Relaxed point defects in InGa3Te4 (R3m)

Each is one defect in a periodic cell, named by the atoms that it adds and removes. Nearby atoms may have rearranged, and its site needn't be the most stable one. Unless it was free, the lattice is the bulk crystal's, which may come from another functional.

In in place of one Te atom (Ga18In7Te23, charge +1), relaxed in r2SCAN+rVV10:
48
Lattice="0 4.7816 -8.5341 0 -9.5633 -8.5341 -12.423 7.1724 0" pbc="T T T"
Ga -6.239 -1.149 -15.824
In -0.001 -4.761 -15.646
Te -4.15 -2.36 -14.668
Te -6.279 1.172 -14.512
Te -12.413 4.957 -14.489
Te -10.186 1.236 -14.417
Te -2.002 -3.711 -11.227
Te -10.413 3.465 -11.229
Te -6.306 -3.664 -11.085
Te -12.421 0.101 -11.092
Te -4.172 0.095 -11.148
Te -6.114 3.513 -11.086
Te -8.273 -0.023 -10.919
Te -0.022 -0.114 -10.535
In -4.092 -2.419 -9.88
In -8.326 4.741 -9.867
Ga -2.062 -5.963 -9.767
Ga -8.275 -2.434 -9.755
Ga -10.361 1.212 -9.77
Ga -6.179 1.19 -9.757
Ga -2.234 1.282 -9.781
Ga -4.139 4.739 -9.761
Ga -10.244 8.414 -9.772
Ga -12.419 4.293 -9.682
Ga -2.039 -5.93 -7.308
Ga -8.223 -2.376 -7.308
In -0.01 -0.038 -7.332
Ga -10.359 1.231 -7.309
Ga -6.157 1.233 -7.303
Ga -2.282 1.485 -7.319
Ga -4.181 4.797 -7.312
Ga -10.12 8.639 -7.301
In -4.044 -2.366 -7.165
Ga -12.396 4.531 -7.234
In -8.36 4.801 -7.151
Te -8.248 0.026 -6.132
Te -6.125 3.553 -5.983
Te -4.096 0.154 -5.922
Te -2.233 3.634 -5.874
Te -8.306 7.326 -5.908
Te -1.974 -3.705 -5.846
Te -10.423 3.449 -5.838
Te -2.164 -1.225 -2.616
Te -8.265 2.486 -2.578
Te -10.264 5.927 -2.571
Te -4.158 2.375 -2.378
In -0.012 -0.004 -1.283
Ga -6.244 3.585 -1.207

In in place of one Te atom (Ga18In7Te23, charge +3), relaxed in r2SCAN+rVV10:
48
Lattice="0 4.7816 -8.5341 0 -9.5633 -8.5341 -12.423 7.1724 0" pbc="T T T"
Ga -6.308 -1.176 -15.86
In -12.354 2.395 -15.852
Te -4.224 -2.414 -14.637
Te -6.274 1.166 -14.596
Te -0.047 -2.318 -14.478
Te -10.241 1.165 -14.505
In -1.59 -3.897 -12.13
Te -6.177 3.478 -11.16
Te -0.107 -6.907 -11.095
Te -6.193 -3.623 -11.078
Te -4.141 0.028 -11.043
Te -10.664 3.569 -11.035
Te -0.033 -0.002 -10.869
Te -8.357 0.05 -10.941
In -3.745 -2.605 -10.012
In -8.303 4.819 -9.87
Ga -8.238 -2.377 -9.784
Ga -6.236 1.183 -9.753
Ga -2.148 1.253 -9.757
Ga -4.202 4.699 -9.808
Ga -10.265 8.438 -9.768
Ga -10.438 1.236 -9.698
Ga -2.148 -6.299 -9.527
Ga -12.275 4.961 -9.453
Ga -8.285 -2.409 -7.338
Ga -6.214 1.218 -7.302
Ga -2.105 1.19 -7.282
Ga -4.216 4.76 -7.342
Ga -10.305 8.41 -7.309
In -4.036 -2.43 -7.233
Ga -10.34 1.254 -7.237
Ga -2.123 -5.922 -7.098
In -8.32 4.796 -7.139
Ga -0.045 -2.432 -7.019
Te -8.287 -0.01 -6.099
Te -12.414 7.245 -6.074
Te -4.155 0.087 -6.011
Te -6.116 3.524 -5.952
Te -2.165 3.624 -6.036
Te -8.3 7.329 -5.924
Te -2.004 -3.661 -5.759
Te -10.457 3.508 -5.835
Te -10.169 5.927 -2.661
Te -2.228 -1.266 -2.636
Te -8.286 2.522 -2.631
Te -4.169 2.395 -2.433
In -12.416 7.139 -1.498
Ga -6.272 3.613 -1.246

In in place of one Te atom (Ga18In7Te23, charge -3), relaxed in r2SCAN+rVV10:
48
Lattice="0 4.7816 -8.5341 0 -9.5633 -8.5341 -12.423 7.1724 0" pbc="T T T"
Ga -6.265 -1.184 -15.83
In -12.418 2.413 -15.635
Te -4.159 -2.374 -14.647
Te -6.265 1.152 -14.514
Te -10.231 1.126 -14.439
Te -12.386 4.943 -14.436
In -1.838 -3.733 -12.045
Te -4.168 0.112 -11.082
Te -10.415 3.539 -11.105
Te -6.312 -3.622 -11.031
Te -12.414 0.14 -11.047
Te -6.079 3.532 -11.048
Te -8.256 -0.014 -10.868
Te -12.413 7.144 -10.852
In -3.66 -2.644 -10.18
Ga -2.046 -5.438 -9.894
Ga -0.411 -2.699 -9.921
Ga -2.11 1.178 -9.791
Ga -10.37 1.255 -9.767
In -8.288 4.773 -9.844
Ga -8.276 -2.446 -9.723
Ga -6.147 1.199 -9.73
Ga -4.137 4.765 -9.683
Ga -10.358 8.382 -9.731
Ga -2.011 -5.895 -7.397
Ga -0.009 -2.492 -7.441
In -4.102 -2.427 -7.447
Ga -2.118 1.182 -7.351
Ga -8.27 -2.459 -7.281
Ga -10.37 1.232 -7.315
Ga -6.146 1.202 -7.289
Ga -10.329 8.383 -7.285
Ga -4.137 4.736 -7.235
In -8.282 4.766 -7.131
Te -0.013 -0.015 -6.173
Te -8.257 -0.006 -6.142
Te -4.127 0.057 -5.996
Te -1.984 -3.605 -5.922
Te -10.455 3.515 -5.916
Te -6.098 3.502 -5.893
Te -2.168 3.464 -5.915
Te -8.298 7.297 -5.913
Te -2.164 -1.224 -2.506
Te -8.307 2.515 -2.54
Te -10.266 5.924 -2.528
Te -4.128 2.387 -2.269
In -12.411 7.23 -1.277
Ga -6.25 3.614 -1.213

In in place of one Te atom (Ga18In7Te23, charge +2, atomic moments summing to 0.6 μB), loosely relaxed in r2SCAN+rVV10:
48
Lattice="0 4.7816 -8.5341 0 -9.5633 -8.5341 -12.423 7.1724 0" pbc="T T T"
Ga -6.31 -1.167 -15.824
In -12.386 2.403 -15.85
Te -4.213 -2.417 -14.632
Te -0.009 -2.255 -14.573
Te -10.272 1.174 -14.49
Te -6.305 1.161 -14.528
In -1.413 -3.995 -12.247
Te -6.167 3.455 -11.157
Te -0.148 -6.882 -11.035
Te -6.084 -3.599 -10.98
Te -4.108 -0.098 -11.019
Te -8.332 0.024 -10.953
Te -10.7 3.607 -11.023
Te -0.026 -0.022 -10.875
In -3.427 -2.767 -9.943
In -8.308 4.816 -9.891
Ga -8.195 -2.393 -9.758
Ga -6.188 1.135 -9.768
Ga -2.155 1.21 -9.793
Ga -4.212 4.726 -9.814
Ga -10.411 1.26 -9.747
Ga -10.29 8.422 -9.749
Ga -2.204 -6.059 -9.526
Ga -0.069 -2.279 -9.475
Ga -4.234 4.766 -7.359
Ga -8.291 -2.417 -7.309
In -4.113 -2.407 -7.253
Ga -6.202 1.219 -7.316
Ga -2.132 1.159 -7.336
Ga -10.324 1.281 -7.304
Ga -10.33 8.41 -7.293
In -8.329 4.804 -7.162
Ga -2.139 -5.851 -7.081
Ga -0.094 -2.441 -7.022
Te -8.294 0.011 -6.124
Te -0.023 0.07 -6.084
Te -2.198 3.57 -6.103
Te -4.166 0.108 -5.991
Te -6.133 3.532 -5.962
Te -10.465 3.519 -5.869
Te -8.319 7.32 -5.919
Te -2.051 -3.618 -5.705
Te -2.237 -1.272 -2.619
Te -8.282 2.546 -2.611
Te -10.147 5.918 -2.63
Te -4.174 2.428 -2.399
In -12.417 7.144 -1.492
Ga -6.271 3.628 -1.209

In in place of one Te atom (Ga18In7Te23, charge -2, atomic moments summing to 0.6 μB), loosely relaxed in r2SCAN+rVV10:
48
Lattice="0 4.7816 -8.5341 0 -9.5633 -8.5341 -12.423 7.1724 0" pbc="T T T"
Ga -6.262 -1.187 -15.871
In -12.398 2.409 -15.634
Te -4.158 -2.366 -14.682
Te -6.228 1.162 -14.583
Te -0.007 -2.254 -14.395
Te -10.214 1.121 -14.435
In -1.893 -3.654 -11.764
Te -6.413 -3.653 -11.091
Te -12.383 0.107 -11.094
Te -4.172 0.191 -11.07
Te -10.351 3.511 -11.102
Te -6.094 3.531 -11.058
Te -8.262 -0.001 -10.856
Te -12.414 7.191 -10.862
In -3.918 -2.554 -10.25
Ga -0.21 -2.625 -9.953
Ga -2.045 -5.62 -9.928
In -8.261 4.785 -9.805
Ga -8.32 -2.432 -9.725
Ga -10.388 1.226 -9.742
Ga -6.177 1.233 -9.702
Ga -2.097 1.218 -9.743
Ga -4.142 4.732 -9.691
Ga -10.344 8.401 -9.738
In -4.047 -2.442 -7.477
Ga -12.418 4.682 -7.455
Ga -2.007 -5.959 -7.423
Ga -8.274 -2.45 -7.288
Ga -10.39 1.206 -7.28
Ga -6.164 1.211 -7.263
Ga -2.086 1.224 -7.288
Ga -10.303 8.387 -7.291
Ga -4.129 4.734 -7.237
In -8.255 4.77 -7.095
Te -12.406 7.139 -6.18
Te -8.268 -0.015 -6.114
Te -1.965 -3.641 -5.99
Te -4.119 0.031 -6.029
Te -10.467 3.522 -5.934
Te -6.071 3.501 -5.865
Te -2.159 3.531 -5.851
Te -8.272 7.32 -5.911
Te -8.323 2.495 -2.554
Te -2.164 -1.231 -2.523
Te -10.281 5.929 -2.545
Te -4.148 2.333 -2.323
In -0.003 0.044 -1.278
Ga -6.255 3.586 -1.252

Ga in place of one Te atom (Ga19In6Te23, charge +1), relaxed in r2SCAN+rVV10:
48
Lattice="0 4.7816 -8.5341 0 -9.5633 -8.5341 -12.423 7.1724 0" pbc="T T T"
Ga -6.239 -1.164 -15.833
In -12.418 2.411 -15.667
Te -4.143 -2.371 -14.693
Te -10.204 1.194 -14.461
Te -6.282 1.167 -14.549
Te -12.419 4.942 -14.483
Te -1.957 -3.676 -11.171
Te -10.455 3.493 -11.174
Te 0.001 -7.082 -11.146
Te -6.3 -3.665 -11.096
Te -4.117 0.112 -11.091
Te -6.115 3.507 -11.097
Te -8.277 -0.014 -10.919
Te -0.008 -0.062 -10.822
In -4.096 -2.423 -9.89
In -8.318 4.749 -9.896
Ga -2.023 -5.957 -9.781
Ga -8.29 -2.444 -9.783
Ga -10.398 1.211 -9.786
Ga -6.17 1.186 -9.773
Ga -4.128 4.732 -9.781
Ga -2.103 1.214 -9.704
Ga -12.416 4.593 -9.688
Ga -10.337 8.381 -9.725
Ga -2.024 -5.941 -7.318
Ga -8.262 -2.399 -7.321
Ga -10.396 1.229 -7.324
Ga -6.174 1.223 -7.301
Ga -4.151 4.773 -7.318
In -4.05 -2.356 -7.17
Ga -2.079 1.31 -7.212
Ga -12.416 4.73 -7.223
In -8.356 4.81 -7.174
Ga -10.336 8.481 -7.231
Ga 0.001 -0.036 -6.835
Te -8.276 0.019 -6.163
Te -6.127 3.553 -6.01
Te -8.305 7.325 -5.955
Te -1.961 -3.686 -5.902
Te -4.116 0.154 -5.942
Te -10.451 3.486 -5.909
Te -2.211 3.591 -5.92
Te -2.154 -1.272 -2.565
Te -8.3 2.509 -2.552
Te -10.262 5.9 -2.571
Te -4.139 2.379 -2.385
In -12.42 7.18 -1.304
Ga -6.245 3.579 -1.235

Ga in place of one Te atom (Ga19In6Te23, charge +3), relaxed in r2SCAN+rVV10:
48
Lattice="0 4.7816 -8.5341 0 -9.5633 -8.5341 -12.423 7.1724 0" pbc="T T T"
Ga -6.287 -1.208 -15.948
In -12.39 2.37 -15.837
Te -4.22 -2.446 -14.723
Te -6.365 1.082 -14.563
Te -10.24 1.156 -14.538
Te -12.371 4.855 -14.488
Te -6.141 3.493 -11.264
Te -0.063 -6.958 -11.189
Te -6.283 -3.666 -11.207
Te -4.111 0.076 -11.168
Te -10.575 3.536 -11.157
Te -8.312 0.016 -11
Te -0.03 -0.015 -10.945
In -8.277 4.771 -9.965
Ga -8.314 -2.421 -9.852
In -4.291 -2.342 -9.853
Ga -4.18 4.681 -9.872
Ga -10.406 1.219 -9.803
Ga -6.212 1.226 -9.843
Ga -2.115 1.234 -9.789
Ga -10.288 8.428 -9.838
Ga -2.082 -6.284 -9.696
Ga -12.173 4.912 -9.635
Ga -1.911 -3.674 -8.923
Ga -8.308 -2.437 -7.399
Ga -10.369 1.202 -7.354
Ga -6.196 1.24 -7.389
Ga -4.155 4.688 -7.416
Ga -10.293 8.433 -7.38
Ga -2.095 1.29 -7.347
Ga -2.048 -6.17 -7.192
In -8.241 4.771 -7.244
In -4.228 -2.324 -7.054
Ga -12.205 4.873 -7.142
Te -8.268 -0.013 -6.219
Te -1.927 -3.659 -6.105
Te -12.406 7.292 -6.131
Te -4.131 0.204 -5.998
Te -6.082 3.515 -5.999
Te -2.169 3.602 -6.015
Te -8.293 7.297 -6.029
Te -10.369 3.478 -5.918
Te -2.185 -1.288 -2.689
Te -8.3 2.503 -2.687
Te -10.23 5.914 -2.723
Te -4.155 2.384 -2.472
In -12.42 7.165 -1.485
Ga -6.276 3.582 -1.322

Ga in place of one Te atom (Ga19In6Te23, charge -3), loosely relaxed in r2SCAN+rVV10:
48
Lattice="0 4.7816 -8.5341 0 -9.5633 -8.5341 -12.423 7.1724 0" pbc="T T T"
Ga -6.262 -1.184 -15.825
In -0.017 -4.753 -15.592
Te -4.15 -2.363 -14.652
Te -6.258 1.162 -14.531
Te -0.012 -2.226 -14.399
Te -10.236 1.12 -14.429
Ga -1.806 -3.752 -11.844
Te -12.411 0.12 -11.056
Te -4.162 0.117 -11.061
Te -10.425 3.522 -11.095
Te -6.321 -3.627 -11.04
Te -6.086 3.528 -11.033
Te -8.266 -0.009 -10.842
Te -0.01 -0.013 -10.846
In -3.647 -2.664 -10.253
Ga -0.418 -2.702 -9.962
Ga -2.026 -5.443 -9.93
Ga -2.117 1.197 -9.757
In -8.3 4.771 -9.84
Ga -8.274 -2.448 -9.711
Ga -10.395 1.241 -9.742
Ga -6.151 1.198 -9.709
Ga -4.14 4.766 -9.67
Ga -10.365 8.376 -9.721
Ga -0.042 -2.493 -7.475
In -4.109 -2.421 -7.51
Ga -2.015 -5.895 -7.426
Ga -8.28 -2.456 -7.27
Ga -10.415 1.213 -7.287
Ga -6.163 1.205 -7.269
Ga -2.128 1.221 -7.312
Ga -10.34 8.379 -7.275
Ga -4.137 4.743 -7.22
In -8.295 4.767 -7.129
Te -0.026 -0.026 -6.177
Te -8.281 -0.004 -6.124
Te -2.007 -3.603 -5.953
Te -4.14 0.044 -6.004
Te -10.49 3.525 -5.936
Te -6.109 3.509 -5.887
Te -2.189 3.492 -5.857
Te -8.299 7.301 -5.91
Te -2.167 -1.219 -2.494
Te -8.315 2.514 -2.535
Te -10.278 5.928 -2.504
Te -4.133 2.39 -2.267
In -0.003 0.057 -1.239
Ga -6.254 3.614 -1.207

Ga in place of one Te atom (Ga19In6Te23, charge +2, atomic moments summing to 0.6 μB), relaxed in r2SCAN+rVV10:
48
Lattice="0 4.7816 -8.5341 0 -9.5633 -8.5341 -12.423 7.1724 0" pbc="T T T"
Ga -6.26 -1.23 -15.929
In -12.374 2.371 -15.81
Te -4.227 -2.467 -14.655
Te -6.33 1.088 -14.588
Te -10.21 1.147 -14.531
Te -12.357 4.819 -14.407
Te -0.077 -6.943 -11.188
Te -6.311 -3.671 -11.199
Te -4.119 0.126 -11.182
Te -6.15 3.517 -11.228
Te -10.583 3.547 -11.141
Te -8.342 0.036 -10.962
Te -0.018 0.034 -10.97
In -4.28 -2.321 -9.925
In -8.319 4.764 -9.941
Ga -8.319 -2.409 -9.84
Ga -10.457 1.243 -9.77
Ga -6.221 1.239 -9.841
Ga -2.101 1.258 -9.796
Ga -4.186 4.712 -9.839
Ga -10.313 8.434 -9.812
Ga -2.129 -6.183 -9.706
Ga -12.279 4.935 -9.663
Ga -1.935 -3.672 -9.141
Ga -8.291 -2.433 -7.392
Ga -6.194 1.22 -7.392
Ga -4.157 4.696 -7.383
Ga -10.301 8.421 -7.357
Ga -10.4 1.199 -7.311
Ga -2.065 1.272 -7.349
Ga -2.022 -6.341 -7.249
In -8.234 4.75 -7.224
Ga -12.11 4.91 -7.205
In -4.159 -2.384 -7.113
Te -1.86 -3.723 -6.299
Te -8.263 -0.014 -6.21
Te -12.401 7.293 -6.082
Te -4.119 0.153 -6.047
Te -6.072 3.482 -5.987
Te -2.162 3.583 -6.008
Te -8.285 7.292 -6.021
Te -10.354 3.48 -5.878
Te -2.196 -1.254 -2.67
Te -10.253 5.935 -2.681
Te -8.312 2.505 -2.642
Te -4.175 2.367 -2.478
In -0.018 0.053 -1.46
Ga -6.265 3.575 -1.305

Ga in place of one Te atom (Ga19In6Te23, charge -2, atomic moments summing to 0.5 μB), loosely relaxed in r2SCAN+rVV10:
48
Lattice="0 4.7816 -8.5341 0 -9.5633 -8.5341 -12.423 7.1724 0" pbc="T T T"
Ga -6.258 -1.179 -15.855
In 0.001 -4.759 -15.591
Te -4.153 -2.366 -14.674
Te -6.222 1.175 -14.587
Te -0.032 -2.238 -14.383
Te -10.221 1.123 -14.427
Ga -1.857 -3.721 -11.347
Te -6.417 -3.661 -11.114
Te -12.375 0.08 -11.099
Te -4.172 0.215 -11.101
Te -10.366 3.501 -11.103
Te -6.108 3.54 -11.035
Te -0.007 0.041 -10.876
Te -8.275 0.005 -10.846
In -3.909 -2.529 -10.362
Ga -0.181 -2.565 -9.964
Ga -2.037 -5.729 -9.927
In -8.286 4.783 -9.794
Ga -8.303 -2.431 -9.72
Ga -10.406 1.224 -9.721
Ga -6.179 1.223 -9.7
Ga -2.114 1.228 -9.729
Ga -4.143 4.735 -9.676
Ga -10.35 8.396 -9.725
In -4.089 -2.422 -7.581
Ga -12.421 4.708 -7.476
Ga -2.014 -5.965 -7.428
Ga -8.278 -2.453 -7.282
Ga -10.422 1.207 -7.258
Ga -6.167 1.203 -7.261
Ga -2.115 1.23 -7.273
Ga -10.324 8.388 -7.279
Ga -4.136 4.735 -7.224
In -8.276 4.768 -7.086
Te -0.004 -0.026 -6.168
Te -1.997 -3.62 -6.064
Te -8.285 -0.011 -6.119
Te -4.136 0.01 -6.028
Te -10.496 3.534 -5.93
Te -6.089 3.496 -5.869
Te -8.28 7.323 -5.914
Te -2.182 3.521 -5.839
Te -2.163 -1.22 -2.511
Te -8.328 2.493 -2.541
Te -10.287 5.933 -2.517
Te -4.164 2.336 -2.328
In -0.009 0.037 -1.236
Ga -6.261 3.596 -1.237

Te in place of one In atom (Ga18In5Te25, charge +1), relaxed in r2SCAN+rVV10:
48
Lattice="0 4.7816 -8.5341 0 -9.5633 -8.5341 -12.423 7.1724 0" pbc="T T T"
In -12.419 2.397 -16.161
Ga -6.257 -1.156 -15.82
Te -10.321 1.184 -14.763
Te -12.417 4.793 -14.7
Te -4.158 -2.367 -14.628
Te -6.332 1.12 -14.399
Te -6.258 -3.644 -11.133
Te -1.97 -3.596 -11.109
Te -4.209 0.026 -11.119
Te -12.413 0.441 -11.085
Te -2.542 3.371 -11.07
Te -6.183 3.525 -11.132
Te -10.451 3.564 -11.116
Te -8.281 0.029 -10.907
Te -12.418 7.136 -10.949
In -4.136 -2.423 -9.779
Ga -2.153 1.061 -9.764
In -8.294 4.748 -9.775
Ga -10.261 8.242 -9.768
Ga -2.118 -5.859 -9.696
Ga -8.104 -2.363 -9.697
Ga -6.171 1.23 -9.746
Ga -10.297 1.312 -9.689
Ga -12.417 4.731 -9.722
Ga -4.327 4.807 -9.708
Ga -2.083 -5.915 -7.268
Ga -8.181 -2.389 -7.276
Ga 0.001 -2.449 -7.264
Ga -2.118 1.128 -7.331
Ga -6.159 1.236 -7.287
Ga -10.33 1.264 -7.262
Ga -4.24 4.787 -7.286
Ga -10.295 8.307 -7.335
In -4.138 -2.398 -7.067
In -8.278 4.772 -7.063
Te -2.101 3.575 -6.237
Te -8.255 0.023 -6.093
Te -12.416 7.175 -6.119
Te -1.936 -3.655 -5.867
Te -4.134 0.159 -5.901
Te -10.483 3.524 -5.86
Te -6.078 3.512 -5.864
Te -8.283 7.331 -5.904
Te -8.205 2.418 -2.58
Te -9.883 5.774 -2.539
Te -4.137 2.421 -2.377
Te -0.008 -0.042 -1.993
Ga -6.246 3.624 -1.211

Te in place of one In atom (Ga18In5Te25, charge -1), loosely relaxed in r2SCAN+rVV10:
48
Lattice="0 4.7816 -8.5341 0 -9.5633 -8.5341 -12.423 7.1724 0" pbc="T T T"
Ga -6.227 -1.176 -15.885
In -12.254 2.582 -15.249
Te -4.1 -2.447 -14.786
Te -6.251 1.122 -14.492
Te -10.116 1.081 -14.434
Te -12.373 5.115 -14.214
Te -6.335 -3.683 -11.152
Te -4.16 0.015 -11.17
Te -6.218 3.506 -11.196
Te -1.957 -3.68 -11.113
Te -10.52 3.391 -11.076
Te -12.375 -0.101 -10.907
Te -8.291 -0.04 -10.851
Te -12.392 7.18 -10.887
Ga -2.141 1.333 -9.975
Ga -4.08 4.635 -9.953
In -4.173 -2.462 -9.891
In -8.337 4.741 -9.901
Ga -10.277 8.507 -9.855
Ga -8.355 -2.529 -9.797
Ga -0.013 -2.44 -9.762
Ga -6.155 1.21 -9.834
Ga -1.998 -5.983 -9.727
Ga -10.351 1.143 -9.609
Ga -2.058 1.296 -7.504
Ga -4.046 4.696 -7.479
Ga -6.146 1.248 -7.385
Ga -10.255 8.39 -7.406
Ga -1.956 -5.97 -7.275
Ga -8.207 -2.456 -7.346
Ga -12.388 4.735 -7.316
In -4.092 -2.376 -7.19
Ga -10.341 1.268 -7.164
In -8.238 4.807 -7.194
Te -12.411 7.226 -6.281
Te -8.202 -0.01 -6.15
Te -4.072 0.197 -6.076
Te -1.933 -3.631 -5.952
Te -6.035 3.543 -6.023
Te -2.138 3.513 -5.959
Te -8.252 7.321 -5.96
Te -10.407 3.615 -5.893
Te -2.459 -1.41 -3.078
Te -8.287 2.466 -2.635
Te -10.315 5.983 -2.591
Te -4.11 2.389 -2.365
Ga -6.261 3.575 -1.27
Te -0.83 0.27 -0.676

Te in place of one In atom (Ga18In5Te25, charge -3), loosely relaxed in r2SCAN+rVV10:
48
Lattice="0 4.7816 -8.5341 0 -9.5633 -8.5341 -12.423 7.1724 0" pbc="T T T"
Ga -6.225 -1.185 -15.844
In -0.083 -4.671 -15.038
Te -4.08 -2.453 -14.802
Te -10.134 1.145 -14.489
Te -6.29 1.133 -14.479
Te -12.349 5.129 -14.147
Te -12.288 0.307 -11.559
Te -6.287 -3.674 -11.151
Te -6.173 3.522 -11.176
Te -1.943 -3.738 -11.06
Te -4.134 0.094 -11.125
Te -10.404 3.562 -11.048
Te -8.272 -0.022 -10.886
Te -12.386 7.234 -10.858
In -4.086 -2.429 -9.941
Ga -10.505 1.13 -9.859
Ga -2.102 1.424 -9.916
Ga -3.968 4.567 -9.865
In -8.237 4.833 -9.859
Ga -8.337 -2.509 -9.849
Ga -0.051 -2.434 -9.823
Ga -6.171 1.237 -9.834
Ga -10.267 8.537 -9.817
Ga -1.661 -6.719 -9.653
Ga -8.222 -2.452 -7.408
Ga -10.468 1.173 -7.367
Ga -6.175 1.259 -7.39
Ga -2.102 1.377 -7.42
Ga -4.004 4.619 -7.398
Ga -12.414 4.767 -7.386
Ga -10.267 8.409 -7.369
Ga -1.884 -5.988 -7.32
In -4.144 -2.387 -7.24
In -8.232 4.824 -7.161
Te -8.274 0.007 -6.257
Te -0.009 0.058 -6.265
Te -4.128 0.165 -6.063
Te -1.945 -3.631 -6.011
Te -10.447 3.54 -6.022
Te -6.092 3.51 -5.955
Te -8.267 7.334 -5.902
Te -2.322 3.417 -5.659
Te -2.398 -1.397 -3.092
Te -8.251 2.537 -2.602
Te -10.389 6.027 -2.511
Te -4.078 2.307 -2.258
Ga -6.21 3.6 -1.231
Te -0.891 0.266 -0.513

Te in place of one In atom (Ga18In5Te25, charge -5), loosely relaxed in r2SCAN+rVV10:
48
Lattice="0 4.7816 -8.5341 0 -9.5633 -8.5341 -12.423 7.1724 0" pbc="T T T"
Ga -6.212 -1.139 -15.872
In -0.007 -4.816 -14.865
Te -4.122 -2.25 -14.617
Te -6.315 1.18 -14.555
Te -0.011 -2.089 -14.436
Te -10.043 1.112 -14.122
Te -4.273 0.01 -11.219
Te -6.116 3.467 -11.152
Te -6.317 -3.689 -11.069
Te -1.965 -3.693 -11.148
Te -10.45 3.495 -11.13
Te -12.415 -0.113 -11.038
Te -12.408 7.141 -10.931
Te -8.297 -0.067 -10.839
Ga -2.222 1.329 -10.105
In -4.128 -2.453 -9.863
Ga -3.825 4.434 -9.852
In -8.247 4.727 -9.895
Ga -10.343 8.601 -9.92
Ga -1.964 -6.094 -9.833
Ga -8.508 -2.588 -9.827
Ga -0.004 -2.463 -9.782
Ga -10.494 1.116 -9.816
Ga -6.203 1.19 -9.762
Te -0.124 3.904 -8.878
Ga -1.688 1.975 -7.772
Ga -2.063 -5.88 -7.386
Ga -10.402 1.293 -7.369
Ga -10.315 8.647 -7.429
Ga -8.394 -2.419 -7.325
Ga -0.011 -2.33 -7.327
Ga -6.128 1.248 -7.318
Ga -4.036 4.771 -7.31
In -4.124 -2.246 -7.16
In -8.286 4.817 -7.187
Te -0.035 0.218 -6.384
Te -8.313 0.077 -6.188
Te -1.961 -3.588 -5.958
Te -8.268 7.366 -6.031
Te -4.184 0.215 -5.944
Te -6.137 3.55 -5.939
Te -10.488 3.605 -5.937
Te -2.368 3.463 -5.556
Te -2.184 -1.36 -3.196
Te -10.17 5.883 -3.019
Te -8.262 2.456 -2.597
Te -4.141 2.265 -2.314
Ga -6.224 3.521 -1.242

Te in place of one In atom (Ga18In5Te25, charge -2, atomic moments summing to 0.6 μB), loosely relaxed in r2SCAN+rVV10:
48
Lattice="0 4.7816 -8.5341 0 -9.5633 -8.5341 -12.423 7.1724 0" pbc="T T T"
Ga -6.241 -1.189 -15.873
In -12.402 2.468 -15.235
Te -4.077 -2.437 -14.821
Te -10.13 1.107 -14.457
Te -6.283 1.112 -14.482
Te -12.373 5.063 -14.228
Te -12.321 0.179 -11.362
Te -6.165 3.512 -11.155
Te -6.315 -3.666 -11.144
Te -1.966 -3.672 -11.085
Te -4.131 0.059 -11.119
Te -10.438 3.522 -11.074
Te -8.271 -0.023 -10.862
Te -12.404 7.198 -10.857
In -4.15 -2.439 -9.878
Ga -2.116 1.353 -9.874
Ga -4.011 4.619 -9.886
In -8.27 4.805 -9.877
Ga -1.864 -6.148 -9.79
Ga -8.359 -2.514 -9.824
Ga -0.015 -2.439 -9.774
Ga -10.45 1.153 -9.789
Ga -6.153 1.217 -9.803
Ga -10.275 8.501 -9.821
Ga -8.223 -2.469 -7.38
Ga -6.156 1.235 -7.358
Ga -2.085 1.303 -7.394
Ga -4.012 4.659 -7.422
Ga -10.257 8.391 -7.369
Ga -1.902 -5.997 -7.337
Ga -10.432 1.194 -7.315
Ga -12.41 4.733 -7.332
In -4.111 -2.406 -7.177
In -8.236 4.797 -7.175
Te -8.263 -0.011 -6.226
Te -12.407 7.2 -6.242
Te -1.934 -3.658 -5.963
Te -4.109 0.146 -6.021
Te -10.43 3.538 -5.976
Te -6.057 3.524 -5.986
Te -8.255 7.303 -5.924
Te -2.233 3.465 -5.788
Te -2.375 -1.408 -3.003
Te -8.277 2.509 -2.632
Te -10.352 5.98 -2.548
Te -4.116 2.356 -2.313
Ga -6.258 3.592 -1.258
Te -0.817 0.394 -0.673

Te in place of one In atom (Ga18In5Te25, charge -4, atomic moments summing to 0.5 μB), loosely relaxed in r2SCAN+rVV10:
48
Lattice="0 4.7816 -8.5341 0 -9.5633 -8.5341 -12.423 7.1724 0" pbc="T T T"
Ga -6.24 -1.155 -15.888
In -12.417 2.366 -14.883
Te -4.12 -2.356 -14.739
Te -6.305 1.166 -14.565
Te 0 -2.087 -14.408
Te -10.047 1.091 -14.136
Te -4.267 0.003 -11.23
Te -6.311 -3.671 -11.067
Te -1.96 -3.673 -11.132
Te -10.466 3.496 -11.136
Te -6.121 3.487 -11.114
Te -12.419 -0.131 -11.023
Te -12.42 7.189 -10.91
Te -8.3 -0.049 -10.84
Ga -2.259 1.314 -10.051
Ga -3.911 4.561 -9.872
In -8.281 4.752 -9.903
Ga -10.341 8.629 -9.886
Ga -1.936 -6.063 -9.828
Ga -8.481 -2.56 -9.826
In -4.128 -2.438 -9.843
Ga -10.503 1.126 -9.815
Ga -6.192 1.183 -9.761
Ga -12.419 4.744 -9.797
Te -0.13 3.906 -8.891
Ga -1.608 1.944 -7.754
Ga -2.031 -5.903 -7.381
Ga -10.401 1.278 -7.368
Ga -4.014 4.693 -7.356
Ga -10.28 8.597 -7.396
Ga -8.387 -2.445 -7.332
Ga -0.003 -2.355 -7.346
Ga -6.12 1.204 -7.317
In -8.299 4.836 -7.2
In -4.122 -2.227 -7.143
Te -0.011 0.18 -6.368
Te -8.315 0.048 -6.203
Te -1.96 -3.599 -5.974
Te -10.478 3.59 -5.954
Te -6.114 3.56 -6.015
Te -8.253 7.355 -5.987
Te -4.189 0.216 -5.901
Te -2.362 3.455 -5.591
Te -2.297 -1.347 -3.1
Te -10.133 5.891 -2.996
Te -8.286 2.469 -2.616
Te -4.141 2.329 -2.32
Ga -6.265 3.544 -1.255
